Relaxed structures: amorphous SiO2/HfO2 with an oxide layer of 75% Th and 25% Li

Each slab has the added oxide between SiO2 below and HfO2 above. Learned potentials melted, quenched and relaxed it. DFT then relaxed only its middle, for up to 12 steps.

A slab (Hf24Li2O109Si24Th6), relaxed in r2SCAN:
165
Lattice="10.5 0 0 0 10.5 0 0 0 29" pbc="T T F"
O 6.974 1.133 5.087
O 1.548 0.157 5.311
O 4.211 0.313 5.268
O 9.504 0.503 5.277
O 8.792 3.213 5.277
Si 8.408 1.641 5.676
O 10.424 8.464 5.805
Si 5.689 0.572 5.938
O 9.564 5.928 5.925
Si 2.854 0.858 5.983
Si 0.152 10.073 5.971
O 3.076 2.492 6.058
Si 8.686 4.574 6.222
O 7.142 5.053 6.204
O 6.045 9.573 6.432
Si 9.586 7.378 6.702
O 4.683 4.481 6.821
O 8.088 7.968 6.801
O 5.433 1.809 6.974
Si 4.251 2.934 7.12
O 8.391 1.663 7.31
Si 5.97 5.375 7.268
O 5.741 6.997 7.347
Si 6.633 8.383 7.345
O 2.651 0.529 7.594
O 0.504 2.255 7.649
O 0.215 10.229 7.606
O 9.149 4.119 7.716
Si 9.465 2.589 8.112
Si 1.196 0.878 8.227
O 10.138 7.206 8.236
O 3.826 2.789 8.66
O 6.43 4.784 8.703
O 6.766 9.087 8.787
O 4.153 8.533 9.569
O 9.07 2.54 9.674
O 1.324 0.886 9.847
Si 0.113 7.346 9.752
O 1.734 7.486 9.785
Si 5.748 8.518 9.95
Si 3.993 3.303 10.175
O 4.368 4.9 10.167
Si 5.927 5.404 10.18
O 6.184 6.986 10.183
Li 7.081 3.139 10.283
O 9.801 8.569 10.432
Si 3.035 7.999 10.608
O 2.496 3.105 10.731
O 10.287 6.061 10.736
O 8.82 0.421 11.011
O 5.135 2.514 10.986
Si 1.657 1.819 11.182
Si 9.198 1.97 11.219
O 6.78 4.724 11.321
O 5.853 9.4 11.264
O 3.775 6.939 11.604
O 2.465 9.107 11.642
Si 9.294 9.525 11.63
O 0.192 2.341 11.694
O 8.074 2.752 12.028
Li 8.488 4.679 12.035
O 1.919 5.274 12.2
Si 0.485 5.972 12.212
O 2.318 1.199 12.503
O 8.067 8.917 12.503
O 0.081 9.877 12.552
Si 3.374 5.801 12.691
Si 6.525 9.527 12.726
Si 1.375 8.956 12.823
O 0.741 7.452 12.866
O 6.353 0.554 13.148
Th 5.936 2.748 13.148
O 4.251 4.509 13.071
O 10.008 5.176 13.207
O 5.845 8.495 13.805
O 9.604 1.395 14.026
O 3.294 6.551 14.157
O 1.984 9.44 14.234
Th 1.277 1.446 14.503
O 1.722 3.703 14.815
O 6.228 4.429 14.97
O 4.468 2.431 15.051
O 8.133 9.873 15.102
Si 8.612 0.925 15.207
Hf 0.155 5.037 15.176
Th 3.892 8.555 15.275
O 7.362 1.997 15.4
Th 3.815 4.529 15.545
O 8.763 6.039 15.561
Th 7.414 7.906 15.562
O 9.663 3.652 16.014
O 5.349 6.999 16.101
O 5.319 9.899 16.128
Hf 7.74 4.273 16.198
O 1.601 5.917 16.29
O 2.279 0.862 16.402
O 9.562 0.893 16.544
Th 5.471 1.395 16.984
O 3.687 2.986 17.72
O 6.861 5.368 17.672
O 7.433 2.953 17.836
O 0.476 7.937 17.848
O 3.585 8.128 17.819
O 7.161 8.091 17.831
O 3.87 5.541 17.865
Hf 2.014 6.712 18.07
Hf 5.498 6.806 18.216
Hf 2.212 1.518 18.263
Hf 8.896 1.508 18.3
O 0.339 2.429 18.276
O 7.072 0.397 18.385
O 4.101 0.492 18.647
O 9.106 5.06 19.23
O 1.75 5.184 19.312
O 1.738 10.346 19.307
O 9.298 10.353 19.33
Hf 7.469 9.225 19.45
Hf 3.882 4.099 19.479
Hf 7.241 4.247 19.485
Hf 0.219 8.94 19.493
Hf 3.579 9.319 19.505
Hf 0.171 3.969 19.582
O 5.541 5.492 19.805
O 5.483 8.321 19.831
O 5.514 2.921 19.907
O 8.915 2.671 20.04
O 2.239 2.751 20.011
O 2.064 7.882 19.99
O 8.979 7.966 20.035
O 0.273 3.942 21.637
O 3.765 3.942 21.634
O 7.276 3.94 21.637
O 0.271 9.19 21.63
O 3.769 9.19 21.629
O 7.277 9.19 21.631
O 0.27 1.414 21.832
O 3.767 1.413 21.829
O 7.273 1.412 21.827
O 0.268 6.661 21.83
O 3.771 6.662 21.83
O 7.269 6.66 21.826
Hf 2.019 2.529 22.121
Hf 5.52 2.526 22.113
Hf 9.021 2.53 22.119
Hf 2.019 7.776 22.112
Hf 5.521 7.777 22.114
Hf 9.02 7.778 22.112
Hf 0.269 5.191 23.223
Hf 3.768 5.19 23.221
Hf 7.269 5.193 23.22
Hf 0.269 10.438 23.218
Hf 3.768 10.437 23.216
Hf 7.272 10.441 23.216
O 2.018 1.084 23.647
O 5.52 1.086 23.639
O 9.019 1.088 23.646
O 2.021 3.894 23.597
O 5.516 3.895 23.585
O 9.024 3.896 23.596
O 2.018 6.338 23.644
O 5.521 6.338 23.647
O 9.016 6.339 23.644
O 2.022 9.141 23.586
O 5.521 9.145 23.585
O 9.023 9.144 23.587

A slab (Hf24Li2O109Si24Th6), relaxed in r2SCAN:
165
Lattice="10.5 0 0 0 10.5 0 0 0 29" pbc="T T F"
O 3.003 5.303 5.201
O 2.218 7.992 5.234
O 0.328 6.162 5.434
O 0.389 10.054 5.471
Si 1.937 6.441 5.739
O 3.007 0.001 5.764
O 3.948 2.685 5.755
O 8.006 0.011 5.892
Si 4.059 4.326 6.047
O 5.602 4.932 5.981
O 9.13 8.247 5.96
Si 1.809 9.397 5.996
O 8.254 5.712 6.199
Si 9.542 6.713 6.312
Si 9.46 9.825 6.255
Si 3.913 1.186 6.473
O 5.473 0.71 6.629
Si 6.841 5.403 6.978
Si 6.946 0.243 7.135
O 2.064 6.485 7.364
O 3.537 4.511 7.527
O 1.465 8.93 7.559
O 9.767 10.467 7.745
O 6.519 6.773 7.802
O 10.076 6.903 7.838
O 3.166 1.264 7.919
O 7.048 4.171 8.034
O 6.835 9.361 8.005
O 7.665 1.368 8.086
Si 1.074 7.456 8.199
Si 3.218 2.974 8.553
Si 9.141 1.09 8.761
Si 6.793 7.977 8.86
O 10.055 2.446 8.997
O 1.822 3.525 9.126
O 3.451 7.179 9.603
Si 6.864 4.378 9.658
O 8.191 8.286 9.73
O 5.342 5.015 9.828
O 1.116 7.855 9.753
O 3.9 2.26 9.95
Si 0.795 2.647 10.027
O 3.26 9.8 9.953
O 5.804 7.659 10.086
O 8.91 0.369 10.169
O 1.494 1.126 10.224
O 7.904 5.493 10.245
Si 4.726 6.464 10.33
Si 2.566 8.349 10.306
Si 3.111 0.842 10.495
O 7.163 3.052 10.571
Si 8.549 9.41 10.855
O 0.528 3.008 11.548
O 4.15 6.275 11.791
O 9.867 9.288 11.777
Si 8.065 5.646 11.866
O 2.261 8.465 11.92
O 7.275 9.619 11.858
O 3.358 0.854 12.085
Si 7.741 2.828 12.14
Li 4.416 2.712 12.215
O 9.088 6.825 12.254
O 8.662 4.21 12.421
Th 0.305 0.667 12.522
O 8.744 1.637 12.532
O 6.672 5.838 12.591
O 1.317 5.893 12.562
O 6.392 2.792 13.039
Si 1.715 7.347 13.028
Si 6.965 9.379 13.442
O 3.375 3.865 13.484
O 5.626 8.441 13.517
Si 9.32 7.467 13.732
Th 4.867 6.012 13.814
Th 0.453 4.257 13.891
O 0.394 7.958 13.873
Th 3.924 9.938 14.05
O 0.669 2.012 14.137
O 2.931 7.503 14.122
O 8.304 8.681 14.099
O 6.515 0.217 14.26
O 1.791 10.199 14.619
O 4.297 1.626 14.803
O 9.116 6.249 14.782
Si 3.712 3.161 14.894
Hf 6.439 2.23 15.073
O 7.958 3.546 15.428
O 5.093 3.868 15.415
O 1.295 5.591 15.416
O 6.048 6.403 15.629
O 2.5 3.259 15.915
O 3.885 9.049 16.147
O 0.005 3.301 16.234
Hf 7.755 5.881 16.318
Th 1.692 7.943 16.286
Th 1.224 1.311 16.39
Li 4.934 5.125 16.892
O 6.896 1.719 16.994
O 0.492 9.69 17.23
Hf 8.667 3.004 17.32
Hf 1.192 4.704 17.288
O 6.768 4.598 17.526
O 3.047 5.789 17.477
O 0.402 6.764 17.544
O 3.159 0.745 17.672
O 7.743 7.252 17.704
O 9.728 1.334 17.773
O 9.518 4.801 17.878
O 6.31 9.802 17.983
Hf 4.24 9.484 18.085
O 1.831 3.057 18.434
O 2.609 8.354 18.465
Hf 6.498 1.18 18.99
Hf 10.113 10.248 18.984
O 5.026 2.721 19.144
O 5.071 7.856 19.113
O 7.772 2.762 19.227
Hf 9.842 6.429 19.234
Hf 7.083 8.392 19.155
Hf 3.093 1.856 19.338
Hf 3.236 6.629 19.281
O 9.297 8.361 19.294
Hf 6.447 4.295 19.414
O 1.288 5.732 19.71
O 4.675 0.266 19.764
O 1.319 0.39 19.781
O 4.744 5.346 19.82
O 8.056 10.478 19.751
O 8.065 5.582 19.87
O 6.498 1.591 21.448
O 9.999 1.593 21.449
O 3.001 6.838 21.435
O 6.505 6.841 21.434
O 10.008 6.838 21.433
O 3.001 1.59 21.452
O 3.004 4.309 21.635
O 6.503 4.312 21.627
O 10.003 4.311 21.632
O 3.002 9.563 21.639
O 6.501 9.565 21.643
O 10.004 9.565 21.637
Hf 1.253 0.179 21.931
Hf 4.752 0.18 21.935
Hf 8.253 0.18 21.932
Hf 1.254 5.426 21.915
Hf 4.753 5.427 21.914
Hf 8.253 5.429 21.913
Hf 3.003 2.844 23.033
Hf 6.502 2.847 23.028
Hf 10.001 2.845 23.031
Hf 3.002 8.087 23.023
Hf 6.503 8.089 23.024
Hf 10.005 8.088 23.02
O 1.248 1.545 23.405
O 4.754 1.548 23.409
O 8.25 1.55 23.404
O 1.253 3.988 23.449
O 4.754 3.993 23.449
O 8.25 3.994 23.447
O 1.252 6.79 23.391
O 4.756 6.795 23.386
O 8.255 6.796 23.386
O 1.253 9.232 23.452
O 4.749 9.236 23.458
O 8.256 9.236 23.453

A slab (Hf24Li2O109Si24Th6), relaxed in r2SCAN:
165
Lattice="10.5 0 0 0 10.5 0 0 0 29" pbc="T T F"
O 2.867 2.865 5.333
O 5.545 3.432 5.3
O 0.218 3.483 5.295
O 0.972 0.906 5.432
O 7.656 1.917 5.369
O 0.403 8.743 5.489
O 8.999 10.304 5.488
O 10.279 6.094 5.606
O 8.203 4.44 5.704
Si 1.363 2.436 5.822
Si 7.058 3.302 5.917
O 2.228 7.192 6.018
Si 0.024 10.211 6.01
Si 9.795 4.607 6.056
Si 7.805 0.562 6.233
Si 4.264 2.882 6.179
Si 0.621 7.326 6.229
O 6.435 10.212 6.229
O 4.045 9.175 6.479
O 4.459 1.349 6.708
Si 3.308 7.849 7.027
Si 5.028 10.358 7.012
O 4.31 6.599 7.317
O 1.403 2.57 7.444
O 4.238 3.925 7.437
O 6.815 3.069 7.487
O 0.079 10.281 7.647
O 10.083 4.404 7.667
O 8.265 0.832 7.779
O 2.075 5.135 7.848
O 0.199 7.421 7.813
Si 3.682 5.298 8.07
Si 1.043 3.939 8.243
O 2.537 8.238 8.416
O 5.268 10.115 8.591
Si 9.358 0.05 8.7
Si 7.174 3.425 8.999
O 7.677 4.987 9.01
Si 1.099 7.804 9.148
O 8.579 9.217 9.086
O 4.182 5.399 9.641
O 5.759 3.338 9.812
O 0.92 3.836 9.834
O 8.227 2.649 9.898
O 9.99 0.804 9.965
O 0.959 6.487 10.137
O 0.7 9.027 10.209
Si 5.574 9.92 10.164
O 8.524 7.049 10.397
O 6.395 8.523 10.387
Si 8.002 8.532 10.412
Si 8.028 5.547 10.483
Si 5.21 4.605 10.633
O 2.119 0.637 10.743
O 6.522 0.572 10.734
Si 0.504 5.065 10.834
Si 0.635 0.05 10.888
O 4.271 9.779 11.096
O 9.38 4.905 11.179
O 6.561 5.394 11.251
O 8.721 9.343 11.637
Th 8.2 1.472 11.774
Si 3.188 0.161 11.881
O 4.409 4.048 11.916
O 1.275 4.776 12.197
O 0.068 0.646 12.314
O 3.743 1.509 12.555
Si 4.546 2.835 13.006
O 2.423 9.757 12.993
O 6.08 2.397 13.312
Si 8.714 9.002 13.299
O 3.038 6.796 13.52
O 8.094 7.569 13.51
Li 6.538 6.652 13.719
O 7.85 10.356 13.689
O 8.932 2.328 13.79
Hf 2.163 5.067 13.928
O 10.256 9.078 13.984
Hf 1.772 8.173 14.063
O 3.653 3.514 14.216
O 0.631 6.434 14.364
Th 0.274 1.336 14.602
O 7.15 5.058 14.634
O 0.813 3.522 14.791
Th 9.371 5.109 15.005
Th 7.065 1.51 15.252
O 5.197 0.268 15.574
O 5.122 6.205 15.696
O 2.642 8.533 15.83
Li 9.65 8.539 15.75
O 2.318 1.1 15.946
O 9.128 0.18 15.955
Si 6.226 5.031 15.959
O 2.414 5.314 16.11
O 8.56 3.188 16.197
O 5.67 3.484 16.159
O 8.861 6.92 16.151
Th 3.409 3.198 16.585
Hf 3.721 10.28 16.715
Hf 3.606 6.824 16.872
O 7.003 5.362 17.379
O 4.617 8.55 17.629
O 10.178 8.648 17.688
O 4.407 1.446 17.799
O 10.176 1.642 17.837
O 9.826 5.044 17.787
Hf 8.978 10.383 17.892
O 7.461 1.269 17.989
O 4.175 5.153 17.97
Hf 8.813 3.232 18.143
Hf 8.714 6.962 18.098
O 7.622 8.882 18.195
O 2.055 3.077 18.506
O 2.126 7.159 18.462
O 2.072 10.321 18.701
Th 1.227 5.125 19.069
Hf 5.829 1.729 19.213
Hf 5.858 5.12 19.204
Hf 5.907 8.45 19.233
Hf 0.997 8.662 19.19
Hf 1.043 1.514 19.259
O 7.196 3.455 19.264
O 7.224 6.732 19.436
O 10.206 6.927 19.684
O 10.116 10.352 19.726
O 10.232 3.3 19.765
O 4.769 3.355 19.797
O 4.769 6.857 19.81
O 5.257 10.329 19.77
O 0.836 1.6 21.382
O 6.085 1.599 21.38
O 0.838 5.101 21.383
O 6.088 5.101 21.383
O 0.837 8.599 21.382
O 6.087 8.599 21.383
O 3.558 1.598 21.577
O 8.809 1.597 21.576
O 3.558 5.096 21.577
O 8.809 5.096 21.578
O 3.559 8.595 21.578
O 8.808 8.597 21.578
Hf 4.672 3.346 21.865
Hf 9.924 3.346 21.866
Hf 4.673 6.846 21.867
Hf 9.923 6.848 21.866
Hf 4.672 10.347 21.865
Hf 9.922 10.347 21.864
Hf 2.086 1.595 22.966
Hf 7.336 1.595 22.966
Hf 2.087 5.095 22.968
Hf 7.337 5.095 22.967
Hf 2.087 8.594 22.967
Hf 7.337 8.595 22.966
O 0.79 3.349 23.34
O 6.041 3.349 23.338
O 6.04 6.849 23.341
O 0.79 6.851 23.342
O 0.791 10.349 23.339
O 6.04 10.35 23.338
O 3.232 3.345 23.391
O 8.482 3.345 23.39
O 3.231 6.843 23.39
O 8.481 6.844 23.39
O 3.232 10.345 23.388
O 8.482 10.345 23.388

A slab (Hf24Li2O109Si24Th6), relaxed in r2SCAN:
165
Lattice="10.5 0 0 0 10.5 0 0 0 29" pbc="T T F"
O 1.528 5.65 5.178
O 10.086 7.745 5.277
O 4.692 8.739 5.319
O 2.846 0.21 5.427
O 2.357 2.89 5.379
O 7.409 8.107 5.366
O 0.362 1.265 5.453
O 3.949 4.829 5.803
O 2.122 8.178 5.798
O 8.904 10.155 5.847
Si 1.901 1.433 5.941
Si 2.369 4.428 5.933
Si 0.961 7.053 5.859
Si 8.849 8.543 5.998
Si 3.306 9.261 6.025
O 8.444 2.309 6.079
O 6.804 4.389 6.091
Si 5.981 8.136 6.129
Si 9.491 1.085 6.299
Si 5.364 5.053 6.573
O 5.612 6.641 6.612
Si 8.04 3.655 6.902
O 9.398 4.539 7.154
O 1.598 4.3 7.388
O 0.579 6.617 7.377
O 6.166 9.104 7.437
O 1.927 1.31 7.574
O 8.875 8.168 7.573
O 3.611 9.394 7.625
O 9.86 1.13 7.886
Si 0.256 5.11 7.892
O 5.057 4.369 8.003
O 7.438 3.297 8.379
Si 4.966 9.235 8.516
Si 0.757 1.27 8.69
Si 6.109 3.948 9.194
Si 8.739 7.662 9.174
O 4.783 7.831 9.312
O 1.02 10.288 9.293
O 0.65 5.098 9.428
O 5.162 0.011 9.462
O 8.82 6.012 9.538
O 0.815 2.446 9.81
O 7.266 7.948 9.816
O 5.309 2.687 9.875
O 6.101 5.49 9.891
O 9.815 8.495 10.084
Si 5.927 7.074 10.212
Si 0.798 9.125 10.371
Si 4.946 1.242 10.496
Si 0.815 3.936 10.509
O 1.855 7.944 10.575
Si 8.628 5.04 10.91
O 3.378 1.152 11.016
O 7.5 3.832 11.022
O 9.93 4.141 11.31
O 2.064 4.295 11.463
O 6.026 0.887 11.678
O 5.398 7.378 11.713
O 1.073 10.101 11.747
Li 5.566 9.397 11.983
Si 2.627 0.143 12.098
O 8.396 6.133 12.086
Th 3.095 7.236 12.288
O 3.652 9.424 12.352
Hf 6.877 2.525 12.529
O 4.986 3.169 12.577
Li 10.126 0.458 12.971
O 8.462 1.379 13.221
Th 3.069 3.479 13.319
O 2.385 1.063 13.39
Si 8.244 5.823 13.677
O 1.645 7.74 13.786
O 9.021 4.385 13.95
O 6.702 5.413 13.921
O 4.051 5.564 14.036
O 0.773 2.893 14.265
O 6.576 2.49 14.575
O 8.885 7 14.555
Si 10.359 4.093 14.831
Si 5.437 5.652 14.935
O 10.217 0.059 15.107
O 0.723 5.403 15.072
O 3.521 2.49 15.336
Th 8.389 1.418 15.423
O 5.678 7.147 15.528
Th 0.356 7.598 15.538
Th 1.708 1.048 15.625
O 6.252 0.286 15.806
Hf 5.305 2.127 16.122
O 5.516 4.46 16.09
O 2.465 9.609 16.117
O 9.704 3.435 16.234
Th 6.553 8.759 16.752
O 8.872 8.419 16.952
O 6.827 2.575 17.44
O 8.26 0.405 17.746
O 4.042 0.996 17.653
O 0.459 6.081 17.666
O 0.858 0.624 17.889
O 1.007 8.547 17.92
Hf 9.848 4.451 18.03
O 7.969 5.338 17.981
O 4.725 6.099 18.02
O 4.636 8.838 17.985
Hf 2.833 9.633 18.138
O 1.306 3.505 18.205
Hf 6.001 4.53 18.181
O 4.073 3.587 18.296
Hf 9.795 9.633 18.292
Si 2.66 3.991 18.995
O 6.766 8.089 18.993
O 9.499 2.8 19.197
Hf 7.678 1.653 19.312
Hf 0.99 7.027 19.383
Hf 4.783 7.34 19.428
Hf 4.466 1.746 19.501
Hf 0.825 1.784 19.523
Hf 8.103 6.74 19.523
O 2.812 8.002 19.541
O 9.67 8.094 19.642
O 6.157 3.027 19.707
O 2.485 5.403 19.76
O 2.706 0.309 19.873
O 6.123 0.446 19.873
O 9.829 5.5 19.912
O 9.737 0.37 19.962
O 6.276 5.716 19.968
O 2.652 2.796 20.105
O 0.952 1.478 21.571
O 4.453 1.477 21.573
O 7.955 1.48 21.572
O 0.955 6.727 21.57
O 4.454 6.727 21.568
O 7.953 6.729 21.57
O 0.957 4.201 21.767
O 4.456 4.2 21.767
O 7.955 4.202 21.766
O 0.96 9.452 21.768
O 4.456 9.45 21.768
O 7.955 9.453 21.767
Hf 2.708 0.066 22.058
Hf 6.206 0.066 22.057
Hf 9.707 0.066 22.055
Hf 2.706 5.315 22.055
Hf 6.206 5.316 22.054
Hf 9.706 5.316 22.053
Hf 0.956 2.729 23.156
Hf 4.456 2.73 23.157
Hf 7.956 2.73 23.155
Hf 0.957 7.979 23.155
Hf 4.455 7.978 23.155
Hf 7.955 7.98 23.154
O 2.704 1.438 23.527
O 6.206 1.437 23.527
O 9.706 1.433 23.528
O 2.708 6.687 23.524
O 6.204 6.686 23.525
O 9.705 6.684 23.525
O 2.706 3.878 23.584
O 6.207 3.878 23.582
O 9.706 3.875 23.578
O 2.706 9.127 23.587
O 6.206 9.127 23.583
O 9.707 9.124 23.578

A slab (Hf24Li2O109Si24Th6), relaxed in r2SCAN:
165
Lattice="10.5 0 0 0 10.5 0 0 0 29" pbc="T T F"
O 2.196 9.582 5.183
O 3.457 1.497 5.322
O 4.907 9.695 5.341
O 2.229 6.995 5.468
O 3.56 4.339 5.565
O 10.252 8.343 5.698
Si 3.481 10.419 5.753
Si 1.383 8.343 5.901
O 7.583 8.795 5.953
Si 2.72 5.62 6.231
Si 3.714 2.834 6.252
Si 6.082 9.27 6.418
O 9.355 0.16 6.538
O 10.402 2.577 6.462
O 1.267 4.969 6.552
Si 9.071 9.065 6.609
O 5.261 2.635 6.772
O 6.335 0.138 7.233
Si 0.986 3.529 7.226
Si 9.438 1.567 7.318
O 2.467 2.821 7.348
O 5.471 8.047 7.281
O 3.37 10.364 7.393
O 7.912 2.169 7.471
O 3.667 6.087 7.478
O 1.453 8.596 7.507
Si 6.341 1.71 7.588
O 9.073 8.654 8.197
Si 4.519 7.212 8.29
Si 2.511 9.425 8.411
O 0.241 3.894 8.6
O 10.253 1.353 8.712
O 9.43 6.233 8.938
O 3.45 8.221 9.001
O 5.928 1.933 9.133
O 7.127 7.211 9.076
Si 8.665 7.56 9.244
O 1.781 10.357 9.507
O 4.968 6.306 9.574
Si 10.164 4.965 9.654
Si 0.464 0.683 10.028
O 8.927 4.16 10.347
Si 6.237 6.865 10.363
Si 5.981 1.813 10.72
O 0.736 5.431 10.763
O 8.802 7.981 10.776
O 10.071 10.169 10.937
O 0.838 1.895 11.059
O 6.602 0.375 11.16
O 5.991 8.23 11.159
O 6.905 5.705 11.302
O 4.492 1.954 11.352
O 6.82 3.037 11.379
Si 7.784 4.319 11.442
O 0.852 7.956 11.433
Si 9.948 8.712 11.675
Si 1.411 6.468 11.852
O 3.033 6.595 11.852
Si 5.994 9.61 11.998
O 4.411 9.99 12.253
Li 4.277 5.341 12.447
Si 4.014 1.05 12.624
Si 1.097 1.961 12.671
O 2.425 1.03 12.898
O 8.469 4.516 12.89
O 9.412 8.468 13.158
O 1.283 3.376 13.332
O 6.777 9.372 13.368
O 10.451 1.158 13.51
O 1.092 6.22 13.465
O 5.439 6.736 13.456
Th 7.441 7.102 13.889
Th 3.401 7.678 13.929
O 4.718 1.6 13.969
O 3.61 4.908 14.261
Li 10.429 9.341 14.42
O 8.301 2.424 14.526
Si 8.371 4.054 14.487
O 1.788 9.24 14.601
Si 9.542 1.365 14.853
O 6.953 4.752 14.882
O 4.438 9.509 15.009
Th 1.363 4.72 15.169
O 9.592 4.775 15.201
O 8.957 10.419 15.177
Th 4.977 3.541 15.305
Th 6.691 10.236 15.696
Th 2.782 0.201 15.795
O 6.941 7.903 15.806
O 2.568 6.762 15.901
O 2.89 2.748 16.021
O 10.389 2.002 16.076
O 5.774 1.788 16.405
O 3.348 9.406 17.501
O 5.816 9.608 17.602
O 7.993 1.084 17.722
O 4.652 3.953 17.749
O 0.812 6.297 17.709
O 1.016 3.732 17.793
O 8.209 6.319 17.795
Hf 2.644 7.487 17.764
O 0.817 8.858 17.756
O 8.3 8.897 17.847
O 8.053 3.527 17.932
Hf 9.775 2.353 18.047
O 4.631 6.786 17.993
Hf 6.583 7.62 18.042
O 1.593 1.136 18.136
Hf 2.833 2.724 18.106
Hf 6.318 2.268 18.334
Hf 9.79 7.541 18.299
O 4.238 1.369 18.561
Hf 4.664 10.024 19.224
Hf 4.62 5.306 19.33
Hf 1.054 10.09 19.305
Hf 8.09 10.257 19.322
O 9.866 0.857 19.396
Hf 8.089 4.97 19.38
Hf 1.001 5.06 19.391
O 2.703 6.211 19.471
O 6.447 6.18 19.6
O 6.383 0.83 19.706
O 9.858 3.6 19.781
O 2.847 3.735 19.825
O 6.253 3.691 19.839
O 9.808 6.166 19.791
O 6.35 8.771 19.808
O 2.827 9.06 19.825
O 9.856 8.876 19.871
O 1.088 4.824 21.489
O 4.587 4.823 21.49
O 8.089 4.825 21.489
O 1.088 10.072 21.471
O 4.584 10.071 21.47
O 8.086 10.072 21.473
O 1.089 2.301 21.68
O 4.592 2.298 21.679
O 8.091 2.301 21.681
O 1.088 7.546 21.672
O 4.589 7.546 21.674
O 8.088 7.546 21.672
Hf 2.841 3.415 21.975
Hf 6.34 3.415 21.976
Hf 9.839 3.417 21.975
Hf 2.839 8.663 21.955
Hf 6.339 8.663 21.955
Hf 9.839 8.662 21.956
Hf 1.09 0.826 23.058
Hf 4.59 0.825 23.058
Hf 8.091 0.826 23.06
Hf 1.088 6.082 23.068
Hf 4.588 6.083 23.069
Hf 8.088 6.083 23.07
O 2.837 4.79 23.444
O 6.338 4.791 23.444
O 9.837 4.79 23.444
O 2.84 10.038 23.424
O 6.337 10.037 23.422
O 9.842 10.035 23.423
O 2.84 1.976 23.495
O 6.342 1.975 23.497
O 9.84 1.975 23.497
O 2.838 7.232 23.489
O 6.338 7.233 23.491
O 9.838 7.232 23.49

A slab (Hf24Li2O109Si24Th6), relaxed in r2SCAN:
165
Lattice="10.5 0 0 0 10.5 0 0 0 29" pbc="T T F"
O 2.8 1.732 5.089
O 3.78 4.45 5.182
O 2.109 9.531 5.322
O 5.702 6.305 5.437
O 2.849 6.98 5.514
Si 4.111 5.93 5.833
Si 3.501 2.99 5.871
O 8.087 7.658 5.908
Si 2.239 0.499 6.02
O 0.204 7.961 6.22
Si 1.842 8.138 6.163
O 8.111 5.045 6.31
Si 7.133 6.383 6.309
O 0.777 1.049 6.447
O 4.866 2.257 6.362
O 9.102 10.183 6.425
O 8.94 2.442 6.735
Si 9.228 8.556 6.677
Si 9.775 1.052 7.034
O 2.535 3.349 7.136
O 3.264 0.193 7.301
Si 8.142 3.76 7.335
O 4.159 5.885 7.457
O 6.579 3.515 7.613
O 2.259 8.384 7.732
Si 5.511 2.351 7.836
O 6.653 6.576 7.852
O 4.837 8.443 7.866
Si 3.508 9.333 8.195
Si 5.133 6.892 8.3
O 8.918 8.432 8.268
O 6.283 1.079 8.482
O 9.939 0.973 8.654
Si 2.794 3.078 8.705
O 8.663 4.085 8.846
O 4.367 2.756 8.905
O 1.806 1.912 9.328
Si 9.381 9.828 9.28
O 2.115 4.207 9.719
O 4.951 6.632 9.848
O 3.543 9.686 9.774
O 7.913 10.117 9.924
Si 6.914 0.862 9.964
O 7.737 2.152 10.444
Si 8.616 3.519 10.362
O 10.418 9.45 10.409
Si 1.262 2.986 10.474
O 10.189 3.218 10.763
Li 1.093 8.152 10.809
O 5.672 0.499 10.96
Si 4.435 9.956 11.112
O 7.886 4.54 11.373
Si 4.807 6.946 11.416
O 5.072 8.559 11.64
O 3.214 6.786 11.724
O 2.034 2.561 11.82
O 3.459 0.193 12.194
O 5.74 5.931 12.242
Li 10.229 10.267 12.17
Si 6.734 4.613 12.563
O 5.89 3.232 12.669
O 1.206 8.029 12.745
Si 2.379 1.32 12.8
Si 2.493 7.029 13.165
O 0.982 0.707 13.288
O 2.093 5.599 13.814
O 9.795 6.656 13.823
O 9.5 9.356 13.831
Si 0.006 8.07 13.938
O 7.433 4.869 13.985
O 7.378 0.326 14.146
Th 5.447 1.483 14.091
O 3.162 1.913 14.078
O 3.504 7.73 14.202
Si 8.372 9.876 14.98
O 0.844 8.108 15.311
O 5.409 3.407 15.412
O 9.61 3.421 15.353
Th 0.259 5.481 15.447
Th 0.631 1.718 15.476
Th 3.691 4.751 15.528
O 7.726 8.475 15.565
O 1.822 3.658 15.772
Th 7.498 4.087 16.04
O 9.164 0.278 16.117
O 5.353 0.875 16.178
O 5.216 8.637 16.226
Th 2.998 8.656 16.206
O 5.902 6.153 16.298
O 2.015 0.281 16.433
Si 6.52 7.739 16.389
O 2.283 6.266 16.52
O 8.841 5.861 16.576
O 7.478 2.286 17.832
O 0.307 2.012 17.909
O 7.034 7.545 17.975
Hf 5.429 0.831 18.124
O 3.88 4.745 18.096
O 3.661 2.004 18.157
O 0.301 4.781 18.214
O 0.307 7.248 18.238
O 3.771 7.312 18.247
O 3.731 9.954 18.215
O 7.231 10.2 18.236
Hf 9.006 0.75 18.334
O 7.233 4.894 18.369
O 0.239 10.031 18.354
Hf 2.014 0.772 18.511
Hf 2.017 6.1 18.606
Hf 5.48 6.082 18.615
Hf 9.112 6.064 18.564
O 5.6 2.268 19.697
Hf 7.312 3.339 19.697
Hf 0.273 3.352 19.679
Hf 3.784 3.353 19.681
Hf 7.202 8.819 19.735
O 9.059 2.209 19.836
Hf 0.225 8.654 19.765
Hf 3.803 8.681 19.814
O 8.887 7.569 19.878
O 1.955 2.26 19.956
O 2.021 7.539 20.034
O 5.562 7.494 20.045
O 2.084 4.76 20.151
O 5.445 4.766 20.193
O 9.07 4.75 20.173
O 2.054 10.041 20.195
O 5.473 10.045 20.156
O 8.954 10.065 20.159
O 0.262 3.629 21.857
O 3.763 3.628 21.853
O 7.263 3.627 21.855
O 0.262 8.878 21.853
O 3.763 8.876 21.854
O 7.262 8.877 21.855
O 3.763 0.904 22.05
O 0.264 6.156 22.048
O 0.263 0.905 22.051
O 7.263 0.905 22.051
O 3.763 6.155 22.052
O 7.264 6.154 22.051
Hf 2.012 5.042 22.339
Hf 5.513 5.042 22.339
Hf 9.014 5.042 22.339
Hf 2.012 10.292 22.336
Hf 5.513 10.291 22.338
Hf 9.012 10.293 22.338
Hf 0.263 2.378 23.439
Hf 3.763 2.378 23.437
Hf 7.263 2.379 23.439
Hf 0.263 7.627 23.437
Hf 3.764 7.628 23.439
Hf 7.265 7.627 23.438
O 2.016 3.672 23.811
O 5.509 3.672 23.812
O 9.01 3.674 23.813
O 2.011 8.922 23.809
O 5.513 8.922 23.812
O 9.012 8.922 23.811
O 2.012 1.231 23.862
O 5.513 1.232 23.863
O 9.014 1.233 23.864
O 2.012 6.482 23.863
O 5.514 6.482 23.863
O 9.016 6.481 23.864
